Relaxed structures: HfSc on amorphous ZrO2

The learned potential PET-MAD made the oxide and the electrode by melting and quenching. DFT then relaxed the atoms toward forces of 0.1 eV/Å.

A periodic stack of oxide and electrode (Hf26O84Sc25Zr42), relaxed in r2SCAN:
177
Lattice="10.5 0 0 0 10.5 0 0 0 25.3103" pbc="T T T"
O 6.703 5.012 0.181
Zr 1.06 6.125 0.182
Zr 9.332 9.314 0.687
O 3.265 0.059 0.85
Zr 9.757 2.35 0.89
O 0.533 4.007 0.868
O 0.206 0.473 0.982
O 0.361 7.949 1.103
Zr 6.626 0.916 1.175
O 8.195 7.535 1.21
O 5.082 2.41 1.254
O 4.989 8.078 1.509
O 7.851 2.711 1.621
O 2.45 2.33 1.721
O 4.722 5.305 1.833
O 2.1 5.948 2.039
O 7.763 9.867 1.983
Zr 6.473 4.21 2.189
Zr 1.76 10.442 2.23
Zr 6.805 8.097 2.538
O 2.567 8.58 2.683
Zr 1.269 4.087 2.761
Zr 3.854 6.939 2.842
O 10.382 2.46 2.923
O 10.234 5.722 2.862
O 7.284 5.897 2.959
O 5.683 0.645 3.129
Zr 0.851 7.468 3.147
Zr 4.055 2.152 3.215
O 0.106 9.467 3.324
O 5.795 3.216 3.816
O 3.042 3.84 3.842
O 2.479 0.805 3.873
O 5.413 7.441 4.062
Zr 8.833 5.99 4.29
O 7.948 8.207 4.251
O 2.461 6.661 4.507
O 8.435 0.801 4.803
Zr 9.642 2.578 4.779
O 8.27 4.063 4.772
O 0.608 4.154 4.816
Zr 6.327 1.101 5.049
O 10.311 7.403 4.958
Zr 9.506 9.446 5.157
O 4.306 1.611 5.437
Zr 2.463 4.568 5.743
Zr 6.372 7.918 5.884
Zr 2.34 0.826 5.998
O 0.305 1.629 6.049
O 7.752 6.268 6.048
O 6.052 9.936 6.058
Zr 6.564 4.567 6.241
Zr 2.219 8.012 6.231
O 0.862 9.601 6.195
O 4.472 4.593 6.342
O 4.338 7.855 6.508
O 6.612 2.518 6.564
O 8.408 8.749 6.797
O 2.415 2.837 6.889
O 2.244 6.043 7.111
Sc 4.508 2.641 7.422
Sc 4.534 9.657 7.608
Sc 4.308 6.27 7.816
Sc 0.559 2.458 7.896
Sc 8.437 6.845 7.911
Sc 7.591 2.481 8.415
Hf 0.644 9.523 8.503
Hf 7.976 9.845 8.576
Sc 1.103 6.401 8.761
Sc 6.306 4.969 9.821
Hf 2.594 0.801 9.869
Sc 9.618 4.436 9.885
Hf 5.66 0.724 9.993
Hf 3.071 8.259 9.96
Hf 6.144 8.179 10.056
Sc 2.467 3.991 10.216
Hf 9.947 1.055 10.4
Sc 9.191 7.88 10.555
Sc 1.002 9.376 11.619
Sc 7.718 2.624 11.657
Hf 4.686 2.888 11.65
Sc 4.119 6.143 11.925
Hf 7.629 10.107 11.975
Sc 0.937 6.174 12.054
Sc 4.365 9.61 12.211
Hf 8.185 5.7 12.286
Hf 0.603 3.096 12.362
Hf 6.387 7.795 13.211
Sc 2.583 1.023 13.424
Hf 9.894 0.714 13.576
Hf 5.973 4.435 13.837
Hf 9.654 8.172 13.886
Hf 5.84 1.433 13.992
Hf 3.057 4.111 13.954
Hf 2.19 8.071 14.104
Hf 8.721 3.517 14.281
Hf 0.388 5.704 15.136
Sc 7.706 9.736 15.175
Hf 0.98 2.75 15.345
Hf 7.783 6.319 15.34
Sc 4.5 6.602 15.385
Sc 4.362 9.611 15.356
Hf 3.834 1.971 16.502
Sc 0.709 10.248 16.455
Sc 5.978 4.14 16.894
Hf 2.533 4.72 16.934
Hf 2.449 7.907 17.104
Sc 9.39 4.249 17.317
Hf 6.287 8.276 17.388
Sc 6.989 1.199 17.573
Sc 9.578 7.468 17.684
O 7.621 3.214 17.933
O 0.765 0.419 18.451
O 3.584 1.288 18.48
O 6.222 9.958 18.565
O 5.082 4.845 18.676
Zr 1.593 2.227 18.776
O 2.179 4.994 18.924
O 7.742 7.861 18.904
O 10.336 3.269 19.088
Zr 6.961 5.926 19.244
O 0.427 7.284 19.245
O 8.941 5.259 19.333
O 2.946 8.283 19.255
O 8.132 1.027 19.389
Zr 3.768 6.339 19.406
Zr 4.229 10.03 19.378
Zr 4.584 2.923 19.609
Zr 1.01 9.279 19.676
Zr 8.46 2.919 19.844
Zr 0.469 5.399 20.022
Zr 7.537 9.664 20.219
O 5.425 1.21 20.29
O 2.723 2.925 20.405
O 6.655 3.917 20.433
O 9.591 9.399 20.477
O 5.507 6.572 20.564
O 2.534 0.026 20.721
O 5.491 9.371 21.087
O 2.712 5.811 21.307
O 0.681 3.953 21.59
O 10.26 6.423 21.839
O 7.696 8.073 21.76
O 1.236 8.614 21.808
O 8.635 3.056 21.914
O 7.487 0.281 22.035
O 4.655 2.97 21.996
Zr 5.503 0.929 22.293
Zr 5.765 7.557 22.266
Zr 9.687 8.377 22.31
Zr 2.646 3.849 22.368
Zr 6.485 3.993 22.46
Zr 1.914 0.055 22.746
O 10.301 0.132 22.892
Zr 2.217 7.181 22.897
O 4.01 8.303 22.913
Zr 9.894 4.639 23.016
O 7.891 5.434 22.957
O 5.162 5.485 22.97
Zr 8.72 1.366 23.249
O 3.956 0.48 23.532
O 2.05 2.096 23.532
O 6.642 2.227 23.488
O 1.514 5.164 23.663
O 8.865 8.484 24.218
O 2.115 9.242 24.189
O 9.639 2.946 24.251
O 5.964 7.445 24.388
O 3.757 3.896 24.538
O 9.692 5.817 24.743
Zr 7.845 6.577 24.772
Zr 4.124 9.065 24.926
Zr 4.736 5.616 25.022
O 3.13 6.899 24.964
O 5.786 10.293 25.141
O 8.444 0.762 25.212
Zr 3.367 2.023 25.199

A periodic stack of oxide and electrode (Hf26O84Sc25Zr42), relaxed in r2SCAN:
177
Lattice="10.5 0 0 0 10.5 0 0 0 24.8382" pbc="T T T"
Zr 7.28 1.029 0.08
Zr 2.272 3.44 0.315
O 2.855 1.437 0.566
Zr 9.393 3.33 0.652
Zr 7.101 5.983 0.682
O 5.363 0.826 1.045
Zr 9.243 8.807 1.007
O 0.666 4.637 1.073
O 3.293 6.63 1.297
O 7.615 2.706 1.364
O 0.216 2.206 1.585
O 0.178 7.099 1.642
Zr 2.088 8.46 1.613
O 8.39 0.142 1.75
O 8.676 5.003 1.844
O 0.402 9.66 1.986
O 7.859 7.674 2.055
O 3.372 3.503 2.175
O 5.939 5.088 2.211
O 3.398 9.84 2.334
Zr 3.871 1.486 2.461
Zr 3.945 5.436 2.843
Zr 10.404 0.835 2.969
Zr 0.099 5.536 3.012
O 5.85 2.31 3.311
Zr 7.372 3.944 3.315
O 5.909 9.452 3.393
Zr 7.115 0.594 3.478
O 1.845 1.271 3.481
O 2.304 7.951 3.613
O 8.714 2.027 3.686
O 1.94 5.237 3.791
O 4.935 7.089 3.859
Zr 7.112 7.886 3.882
O 8.539 9.632 4.041
Zr 4.016 9.034 4.203
O 9.384 4.457 4.28
O 10.163 7.004 4.358
O 4.083 0.756 4.514
O 7.192 5.897 4.59
O 4.406 4.488 4.767
O 10.441 0.714 5.17
Zr 5.26 2.378 5.397
O 7.161 3.347 5.362
O 6.79 0.617 5.511
Zr 2.095 1.122 5.528
Zr 1.363 7.647 5.509
Zr 9.427 2.662 5.556
O 0.929 3.013 5.7
O 2.568 9.481 5.747
Zr 2.401 4.453 5.807
O 7.932 8.006 5.836
Zr 5.181 6.074 5.925
Zr 8.978 6.115 5.885
O 3.095 6.551 6.071
O 5.146 8.389 6.13
Zr 8.892 9.977 6.055
O 3.331 2.616 6.266
O 0.7 5.872 6.537
O 10.409 8.707 6.512
O 9.102 4.265 6.877
O 8.617 1.514 7.155
Sc 7.286 3.555 7.499
Sc 6.751 8.027 7.489
Sc 3.717 9.187 7.504
Sc 6.518 0.674 7.728
Sc 0.014 4.713 8.247
Hf 2.739 6.23 8.203
Sc 3.986 2.666 8.259
Sc 0.014 8.228 8.481
Hf 5.289 5.096 9.054
Sc 9.332 1.313 9.166
Sc 8.099 6.197 9.573
Sc 2.09 0.788 9.72
Hf 7.791 9.187 10.017
Hf 5.32 7.631 10.083
Hf 1.83 3.995 10.276
Sc 2.458 8.326 10.417
Sc 6.675 2.722 10.466
Hf 5.11 10.483 10.645
Hf 0.199 6.337 11.146
Hf 9.37 3.7 11.196
Hf 10.421 9.404 11.274
Sc 3.906 2.721 11.679
Sc 3.659 5.883 11.899
Hf 8.284 0.733 12.135
Hf 6.655 5.479 12.127
Sc 0.979 1.688 12.471
Sc 8.359 8.056 12.925
Hf 5.333 8.246 12.987
Sc 2.892 9.859 13.062
Hf 1.691 4.58 13.46
Hf 1.125 7.62 13.525
Sc 5.266 0.911 13.682
Sc 9.326 5.309 13.913
Sc 7.448 2.994 14.167
Hf 4.58 4.005 14.526
Hf 10.187 10.102 14.549
Hf 7.496 10.454 14.948
Hf 6.564 6.434 14.964
Hf 10.373 2.677 15.212
Hf 3.479 6.734 15.179
Hf 2.531 1.601 15.299
Hf 5.139 9.079 15.973
Hf 0.518 6.513 16.32
Hf 2.256 4.188 16.495
Hf 8.541 8.169 16.493
Sc 1.805 9.252 16.477
Hf 5.301 1.663 16.707
Sc 8.527 4.439 16.961
Sc 9.035 0.62 17.391
O 5.165 10.29 17.745
Sc 5.981 6.141 17.927
Sc 1.354 1.815 18.251
Zr 2.812 6.981 18.308
O 5.594 2.599 18.468
O 7.185 4.689 18.469
O 8.721 9.025 18.538
O 1.823 8.985 18.635
O 9.373 3.379 18.746
O 2.064 3.724 18.693
O 10.421 0.559 18.857
Zr 6.705 9.473 18.944
O 7.752 0.91 19.042
Zr 0.312 4.91 19.019
Zr 10.497 8.009 18.966
Zr 3.546 10.114 19.036
O 4.463 5.493 19.383
O 6.452 7.481 19.374
Zr 4.031 3.457 19.463
Zr 7.449 3.027 19.581
O 3.966 8.216 19.718
O 2.75 1.395 19.862
O 1.755 6.283 20.006
O 9.559 6.421 19.959
O 5.235 0.03 20.252
Zr 9.307 0.187 20.503
O 5.694 2.955 20.941
Zr 5.139 7.067 20.897
O 10.477 9.084 21.048
O 8.177 4.145 21.31
O 0.306 4.35 21.275
O 7.507 9.698 21.344
O 0.218 1.419 21.435
O 8.168 1.712 21.352
O 3.077 3.676 21.363
Zr 8.931 5.923 21.742
Zr 6.194 0.908 21.766
Zr 1.994 5.432 21.837
Zr 2.229 1.806 21.911
O 7.197 6.928 21.874
Zr 9.614 2.915 22.34
O 4.471 5.671 22.335
O 2.674 7.465 22.271
O 0.205 6.718 22.514
O 5.043 8.256 22.517
Zr 1.209 8.726 22.607
O 4.2 1.553 22.698
O 2.276 10.441 22.8
Zr 5.318 3.763 22.955
Zr 7.003 8.45 23.214
O 6.583 2.246 23.424
O 1.288 2.861 23.42
O 5.976 10.313 23.574
O 9.537 4.611 23.739
O 6.649 4.859 24.022
O 2.089 5.626 23.96
Zr 3.949 6.983 23.98
O 9.082 1.934 24.074
Zr 3.997 0.197 24.272
O 8.305 9.71 24.262
O 4.006 3.901 24.39
O 8.612 7.113 24.418
O 0.568 8.415 24.509
Zr 0.162 6.218 24.552
O 3.237 8.811 24.665
O 5.863 7.415 24.753

A periodic stack of oxide and electrode (Hf26O84Sc25Zr42), relaxed in r2SCAN:
177
Lattice="10.5 0 0 0 10.5 0 0 0 24.9449" pbc="T T T"
Zr 3.764 3.852 0.146
O 5.538 4.99 0.212
O 1.525 8.049 0.347
Zr 7.364 1.964 0.376
O 9.148 3.224 0.469
O 0.666 0.631 0.789
O 9.464 8.644 0.769
O 2.641 5.41 0.899
O 8.475 0.404 1.058
O 3.141 10.24 1.141
O 5.997 0.06 1.167
Zr 5.839 6.644 1.329
O 7.939 5.586 1.569
O 4.476 8.085 1.553
O 1.071 3.147 1.681
O 10.47 5.635 2.023
O 7.129 8.25 2.047
Zr 2.392 1.522 2.06
Zr 2.355 8.562 2.127
O 7.059 2.862 2.199
O 3.824 3.206 2.192
Zr 9.159 7.23 2.249
Zr 9.9 10.428 2.409
Zr 9.09 3.89 2.564
Zr 1.82 4.818 2.78
O 0.188 8.442 3.041
Zr 5.546 9.504 2.979
O 2.301 6.793 3.101
O 1.571 10.404 3.13
O 5.519 6.021 3.185
O 4.109 0.832 3.292
O 9.665 1.923 3.299
Zr 5.487 2.394 3.366
O 3.844 8.864 3.917
O 6.488 0.633 4.003
O 7.99 4.65 4.091
O 0.125 4.21 4.16
O 2.057 2.238 4.274
O 8.789 7.101 4.341
O 9.096 10.09 4.331
O 2.865 4.865 4.572
Zr 6.654 6.529 4.684
O 6.464 8.612 4.679
Zr 2.777 0.017 4.85
Zr 3.106 6.941 5.013
Zr 0.138 2.222 5.079
O 5.344 3.269 5.118
Zr 10.45 8.667 5.254
O 2.023 8.665 5.448
Zr 9.45 5.352 5.514
Zr 7.479 10.175 5.57
O 0.592 6.622 5.673
O 0.818 0.344 5.769
Zr 3.215 3.401 5.922
O 4.94 6.573 5.921
O 3.531 1.268 6.312
O 9.129 3.315 6.262
O 7.478 5.6 6.355
Zr 6.894 3.464 6.636
O 8.874 8.935 6.59
O 7.162 1.355 6.766
O 1.323 2.901 6.939
Sc 1.198 6.497 7.604
O 4.553 3.683 7.655
Hf 1.598 0.831 7.775
Sc 4.297 5.987 7.801
Hf 4.643 1.493 8.102
Sc 10.029 3.242 8.169
Sc 7.271 6.476 8.206
Hf 9.583 8.728 8.522
Sc 7.603 0.949 8.812
Sc 2.58 3.658 8.851
Sc 5.18 9.339 9.244
Sc 5.934 4.006 9.46
Sc 2.066 8.848 9.498
Hf 9.62 5.845 9.827
Hf 10.49 0.574 10.179
Hf 2.947 1.027 10.589
Hf 7.56 8.233 10.65
Hf 1.841 6.063 10.795
Hf 4.623 6.915 10.895
Sc 5.801 1.575 11.182
Hf 8.426 3.14 11.162
Sc 0.8 3.23 11.239
Hf 10.379 8.337 11.566
Hf 3.776 4.008 11.823
Sc 7.182 5.625 11.912
Hf 8.362 0.231 12.242
Hf 5.611 9.352 12.495
Hf 2.827 8.921 12.679
Sc 10.032 5.55 12.92
Sc 0.809 0.556 13.072
Hf 6.023 3.557 13.598
Hf 3.942 1.282 13.668
Hf 2.548 6.136 13.706
Hf 7.976 8.207 13.864
Hf 1.81 3.354 14.082
Hf 5.365 6.671 14.064
Sc 9.226 2.841 14.251
Hf 0.385 8.151 14.399
Hf 6.843 1.135 14.841
Sc 7.72 5.335 15.364
Hf 9.504 0.022 15.607
Hf 5.372 9.228 15.568
Sc 4.129 4.466 15.937
Sc 0.493 5.308 15.943
Hf 2.128 10.046 15.854
Sc 1.11 2.106 16.636
Sc 2.86 7.306 16.613
Sc 4.376 1.525 16.667
Sc 8.839 7.954 16.869
Sc 8.619 2.995 17.514
O 1.45 5.988 17.637
Sc 5.938 7.082 17.832
O 2.021 9.052 17.801
Sc 6.859 10.314 17.939
O 4.154 3.691 18.041
O 10.316 1.909 18.207
Zr 4.017 9.468 18.456
Zr 0.291 10.009 18.476
O 5.075 0.946 18.59
O 3.986 7.296 18.601
O 9.915 8.09 18.705
O 7.141 3.309 18.858
Zr 3.094 5.46 18.857
O 9.611 4.243 19.181
Zr 0.039 6.152 19.19
Zr 5.247 2.749 19.462
O 6.06 9.138 19.618
O 6.538 6.162 19.766
Zr 8.044 8.203 19.924
O 1.539 4.336 20.025
O 1.14 0.724 20.058
Zr 0.252 2.669 20.108
O 1.653 7.055 20.169
Zr 7.948 4.488 20.418
O 8.918 10.006 20.465
O 3.468 9.678 20.638
O 3.991 5.201 20.689
O 9.098 6.426 20.713
O 3.791 2.414 20.924
O 9.007 2.596 21.136
O 6.126 3.767 21.136
O 6.508 1 21.232
Zr 2.533 0.816 21.55
Zr 5.62 6.116 21.54
Zr 5.412 9.479 21.669
Zr 2.274 7.943 21.784
O 6.943 7.994 21.77
Zr 2.603 4.185 21.937
O 4.34 7.674 21.911
Zr 8.495 0.711 22.035
O 1.357 2.499 21.952
O 7.443 5.479 22.359
Zr 5.676 2.362 22.633
O 4.342 0.644 22.702
O 2.409 6.138 22.775
Zr 8.732 7.128 22.843
O 1.889 9.835 22.848
O 0.401 7.737 22.93
O 4.256 3.887 23.07
O 8.833 9.274 23.281
O 10.076 1.04 23.4
O 7.329 3.138 23.559
O 7.141 0.63 23.673
O 1.624 4.096 23.91
O 5.521 9.177 23.858
O 9.757 5.647 24.063
Zr 0.236 9.556 24.179
Zr 1.171 6.163 24.414
Zr 7.808 4.979 24.465
O 7.293 7.175 24.524
Zr 0.553 2.443 24.621
Zr 4.475 0.194 24.731
O 5.268 2.161 24.796
O 2.714 1.985 24.891
Zr 7.418 9.283 24.926

A periodic stack of oxide and electrode (Hf26O84Sc25Zr42), relaxed in r2SCAN:
177
Lattice="10.5 0 0 0 10.5 0 0 0 24.8594" pbc="T T T"
O 5.944 4.03 0.023
O 8.546 3.284 0.097
Zr 7.622 5.397 0.094
Zr 7.114 8.909 0.086
O 7.995 0.214 0.204
Zr 6.712 2.013 0.288
Zr 4.152 5.899 0.339
O 2.157 6.249 0.532
O 10.353 1.549 0.981
O 3.932 7.99 1.005
O 0.443 4.032 1.151
O 8.156 7.463 1.211
O 2.579 0.046 1.424
O 10.377 9.353 1.383
O 3.442 4.333 1.597
O 5.192 1.621 1.694
O 0.167 6.802 1.89
O 6.061 9.268 1.936
O 5.455 6.229 2.017
O 7.957 4.808 2.07
O 7.602 1.949 2.212
Zr 9.287 3.135 2.215
Zr 1.492 5.293 2.26
Zr 0.886 0.422 2.426
Zr 3.958 2.729 2.815
Zr 4.73 7.95 2.916
Zr 9.258 8.02 2.851
Zr 6.525 0.413 3.142
O 2.177 1.917 3.341
O 8.314 9.784 3.376
Zr 6.645 5.42 3.502
O 10.094 1.744 3.582
O 10.375 4.363 3.594
O 2.801 7.357 3.608
O 5.214 3.952 3.928
O 2.427 4.506 4.022
O 7.812 6.998 4.119
O 0.469 9.641 4.067
O 5.013 1.402 4.325
O 5.379 9.309 4.437
O 5.263 6.64 4.641
O 10.306 7.053 4.614
O 7.525 1.305 4.843
Zr 1.003 3.051 4.781
O 7.691 4.266 4.907
Zr 1.527 8.053 4.964
Zr 9.278 0.269 5.068
Zr 3.623 5.369 5.38
Zr 6.279 2.796 5.489
Zr 9.126 5.634 5.599
Zr 6.612 8.121 5.866
O 0.29 1.48 5.993
Zr 4.478 10.488 6.038
O 8.322 9.224 6.06
O 2.685 9.336 6.142
O 10.457 4.152 6.254
O 2.147 6.562 6.283
O 5.119 4.318 6.48
O 7.563 6.45 6.792
O 5.228 1.715 6.917
Sc 1.575 0.372 7.14
O 5.035 7.604 7.23
Sc 9.697 2.5 7.555
Sc 3.684 3.027 7.616
Sc 1.218 5.098 7.684
Hf 5.72 5.707 7.854
Sc 2.968 7.788 7.915
Hf 8.363 9.932 8.011
Sc 5.905 1.073 8.722
Hf 8.683 6.703 8.732
Sc 5.663 8.665 9.021
Sc 7.155 3.645 9.527
Hf 0.317 9.501 9.511
Hf 1.43 2.096 9.782
Hf 3.546 5.395 9.996
Hf 3.221 10.402 9.954
Sc 9.822 4.208 10.256
Hf 1.028 6.833 10.437
Sc 8.851 1.082 10.732
Hf 6.368 6.17 10.854
Hf 8.178 8.693 10.9
Sc 4.389 2.694 10.967
Hf 3.701 7.932 11.497
Hf 5.717 10.484 11.657
Hf 1.752 4.162 12.003
Sc 9.066 6.071 12.25
Hf 7.06 2.993 12.515
Sc 0.437 9.202 12.493
Hf 2.149 1.221 12.65
Hf 4.585 4.851 13.174
Sc 9.943 2.59 13.316
Sc 1.758 6.762 13.585
Sc 5.984 7.835 13.608
Sc 7.794 0.056 13.889
Hf 4.851 1.765 14.074
Hf 3.289 9.355 14.303
Hf 7.337 5.18 14.648
Hf 2.307 3.574 14.752
Hf 10.3 5.031 14.86
Hf 8.9 7.653 14.919
Sc 0.258 0.136 15.107
Sc 7.355 2.461 15.801
Hf 3.523 6.462 15.838
Sc 5.829 10.109 16.315
Sc 2.868 1.129 16.397
Hf 4.714 3.978 16.426
Hf 1.106 8.064 16.369
Sc 6.235 6.988 16.716
Sc 10.029 2.579 16.861
Hf 8.973 5.771 17.26
Sc 1.537 4.764 17.544
Sc 9.008 9.228 17.453
O 8.01 2.523 17.764
O 2.337 6.867 17.782
O 0.862 2.785 18.329
O 0.411 8.921 18.277
O 5.917 10.465 18.301
O 2.939 0.857 18.403
O 4.959 7.817 18.455
O 10.496 5.871 18.564
O 7.349 5.998 18.569
O 4.899 4.034 18.677
Zr 7.876 0.799 18.902
Zr 0.852 0.495 19.025
Zr 6.996 3.923 19.034
Zr 3.98 6.003 19.045
Zr 4.206 9.852 19.313
Zr 3.487 2.622 19.454
O 2.363 4.554 19.517
Zr 6.742 7.783 19.538
O 8.341 9.114 19.511
Zr 0.955 7.394 19.577
O 9.692 1.444 20.042
O 2.268 9.416 20.068
Zr 0.346 3.577 20.242
O 8.696 4.141 20.31
O 4.473 1.05 20.541
O 1.751 1.897 20.576
O 5.455 6.209 20.574
O 2.711 6.974 20.669
O 6.381 3.215 20.892
O 5.226 8.938 20.903
O 7.24 0.353 20.995
O 0.372 5.617 21.043
O 0.118 8.532 21.187
O 7.936 7.192 21.346
O 3.708 3.595 21.414
Zr 8.226 2.186 21.455
Zr 8.693 9.257 21.699
Zr 2.257 5.203 21.912
Zr 8.974 5.527 21.927
Zr 2.168 8.64 22.089
Zr 5.517 0.28 22.297
O 9.819 3.43 22.329
Zr 5.556 7.267 22.358
Zr 2.583 2.046 22.49
O 9.257 0.475 22.601
Zr 5.458 3.739 22.631
O 3.213 10.438 22.696
O 7.239 4.939 22.84
O 6.811 9.043 22.843
O 1.413 6.863 23.014
O 6.845 1.915 23.078
O 4.322 5.481 23.131
O 3.897 8.071 23.177
O 4.445 2.083 23.339
O 1.918 3.85 23.508
O 0.979 1.404 23.602
O 9.239 8.601 23.797
O 9.494 5.791 23.994
O 1.366 9.168 24.044
Zr 0.122 3.148 24.204
O 6.221 6.918 24.357
O 5.37 10.319 24.408
Zr 10.064 10.465 24.403
Zr 0.374 7.342 24.685
Zr 3.477 9.642 24.763

A periodic stack of oxide and electrode (Hf26O84Sc25Zr42), relaxed in r2SCAN:
177
Lattice="10.5 0 0 0 10.5 0 0 0 24.5411" pbc="T T T"
Zr 4.964 0.847 0.148
Zr 2.221 8.032 0.149
Zr 9.897 0.445 0.215
Zr 2.237 2.832 0.256
O 3.276 4.576 0.623
Zr 7.526 3.025 0.682
Zr 10.03 5.798 0.663
O 0.691 9.274 0.785
O 6.264 7.104 0.964
O 3.528 9.702 1.018
O 1.029 1.436 1.152
O 6.2 9.818 1.25
O 3.617 1.865 1.351
O 8.696 9.581 1.376
O 3.507 6.995 1.485
O 5.896 4.423 1.643
O 0.882 4.223 1.702
O 8.747 4.382 1.703
O 6.227 1.813 1.821
O 0.945 6.934 1.763
O 8.814 1.681 1.957
O 8.885 6.901 2.106
Zr 4.903 8.395 2.178
Zr 2.463 5.454 2.396
Zr 2.456 0.459 2.526
Zr 10.145 8.487 2.551
Zr 7.123 5.963 2.702
Zr 7.417 0.158 2.756
Zr 9.927 3.115 3.11
Zr 5.328 3.156 3.326
O 3.433 3.976 3.365
O 5.405 6.815 3.449
O 0.873 9.964 3.436
O 3.447 9.231 3.514
O 3.897 1.487 3.708
O 6.032 9.317 3.715
O 1.159 2.141 3.765
O 6.9 4.321 4.001
O 8.811 9.657 3.973
O 6.402 1.398 4.347
O 2.335 6.269 4.285
O 9.739 4.602 4.51
O 0.127 7.64 4.472
O 7.752 6.92 4.568
O 9.15 1.892 4.677
Zr 4.651 0.008 4.93
Zr 0.244 0.57 5.121
Zr 2.713 2.559 5.15
Zr 2.282 8.403 5.075
Zr 5.893 7.785 5.418
O 4.564 3.553 5.53
Zr 0.582 5.816 5.545
Sc 8.986 8.373 5.617
Zr 7.84 5.147 5.813
Zr 7.628 1.232 5.998
O 1.885 4.269 6.129
Zr 3.757 5.556 6.067
O 5.839 5.807 6.171
O 6.3 9.948 6.2
O 1.032 9.526 6.269
O 4.003 1.236 6.53
O 1.21 1.791 6.535
O 9.473 6.582 6.526
O 7.326 3.204 6.639
O 9.099 10.405 6.557
O 2.071 6.932 6.663
Sc 5.181 2.781 7.331
Sc 2.342 0.21 7.434
Sc 1.23 3.318 8.011
Sc 5.434 9.643 8.025
Hf 5.886 6.365 8.292
Sc 8.912 6.605 8.44
Sc 2.876 7.408 8.456
Sc 8.084 3.515 8.594
Sc 8.832 10.413 8.644
Hf 4.066 4.663 9.65
Hf 3.344 1.945 10.03
Sc 6.371 1.214 10.163
Hf 10.32 8.49 10.324
Hf 0.753 1.027 10.422
Hf 7.181 8.465 10.428
Hf 10.239 5.087 10.491
Hf 3.429 9.607 10.521
Sc 7.245 5.309 11.146
Sc 1.979 6.679 11.38
Hf 8.889 2.748 11.451
Hf 4.793 7.026 11.493
Hf 8.722 10.391 11.895
Hf 1.906 3.749 11.965
Hf 5.012 3.273 12.154
Sc 1.092 9.375 12.665
Hf 5.615 10.262 12.694
Sc 8.991 7.497 12.914
Hf 2.819 1.206 13.012
Hf 7.342 2.067 13.733
Sc 9.612 4.489 13.688
Hf 10.313 1.457 14.118
Sc 3.798 5.479 14.121
Hf 3.44 8.444 14.137
Hf 1.037 6.53 14.193
Hf 6.216 7.783 14.206
Sc 6.671 4.809 14.71
Hf 4.636 2.546 14.967
Hf 8.024 10.018 14.983
Hf 1.748 3.549 15.081
Hf 0.62 9.037 15.473
Hf 5.066 10.169 15.823
Hf 2.214 1.007 16.031
Sc 8.771 7.103 16.258
Sc 9.594 3.252 16.694
Sc 6.8 1.905 16.824
Sc 4.836 7.301 17.056
Sc 1.296 5.965 17.22
Sc 10.094 0.209 17.641
Zr 6.881 5.091 17.729
Sc 4.179 3.631 17.845
O 4.892 9.351 17.865
O 9.922 6.58 18.028
O 2.882 7.233 17.994
O 6.922 7.281 17.976
Zr 2.627 9.372 17.987
O 1.619 0.785 18.08
Sc 7.112 9.375 18.122
O 8.594 4.111 18.29
O 6.195 3.232 18.433
O 2.441 4.604 18.407
O 9.886 1.997 18.633
O 4.972 5.652 18.666
O 6.816 0.855 18.776
Zr 1.37 2.722 18.903
O 8.973 9.609 19.116
Zr 4.818 0.657 19.437
O 3.49 2.358 19.359
Zr 10.392 8.132 19.423
Zr 8.024 2.358 19.453
Zr 9.556 5.257 19.728
Zr 3.144 6.081 19.72
O 1.677 9.065 19.778
Zr 6.439 6.938 20.091
O 1.011 6.385 20.22
O 6.495 9.172 20.224
O 8.583 7.123 20.503
O 0.252 3.775 20.598
O 4.424 7.382 20.631
O 1.535 1.629 20.92
O 3.762 10.276 20.983
O 8.727 1.122 21.091
O 5.33 2.166 21.065
O 2.835 4.649 21.127
O 8.242 3.665 21.197
Zr 8.299 9.601 21.311
O 10.258 9.065 21.372
O 6.454 5.469 21.465
Zr 1.557 10.152 21.534
Zr 3.316 2.701 21.63
Zr 0.992 5.281 22.128
Zr 10.077 2.431 22.155
Zr 6.351 3.475 22.208
Zr 4.531 8.702 22.184
Zr 8.284 5.975 22.439
O 6.972 7.89 22.416
O 4.569 4.102 22.927
O 2.543 8.999 22.884
O 0.413 0.688 23.004
O 1.495 3.344 22.954
O 9.826 4.731 23.33
O 3.436 1.613 23.39
O 5.609 9.836 23.408
O 8.487 9.988 23.361
O 4.197 7.149 23.546
O 6.33 2.095 23.791
O 1.212 6.495 23.763
O 7.064 4.674 23.856
O 9.059 2.248 23.957
O 8.844 7.097 24.064
Zr 7.332 8.629 24.313
Zr 4.957 5.487 24.429
